Relaxed surfaces of P (Cmce)

Miller indices refer to the conventional cell with roughly a = 3.3 Å, b = 10.9 Å, c = 4.5 Å. A slab's termination, or an adsorbate's site, needn't be the most stable one. Unless it was free, the lattice is the bulk crystal's, which may come from another functional.

A (010) slab (P12), relaxed in r2SCAN:
12
Lattice="3.2993 0 0 0 4.555 0 0 0 26.7652" pbc="T T F"
P 1.65 2.683 6.838
P 0 4.15 6.838
P 0 0.403 8.935
P 1.65 1.874 8.935
P 0 2.68 12.332
P 1.65 4.152 12.332
P 1.65 0.403 14.433
P 0 1.875 14.433
P 1.65 2.681 17.83
P 0 4.152 17.83
P 0 0.405 19.927
P 1.65 1.872 19.927
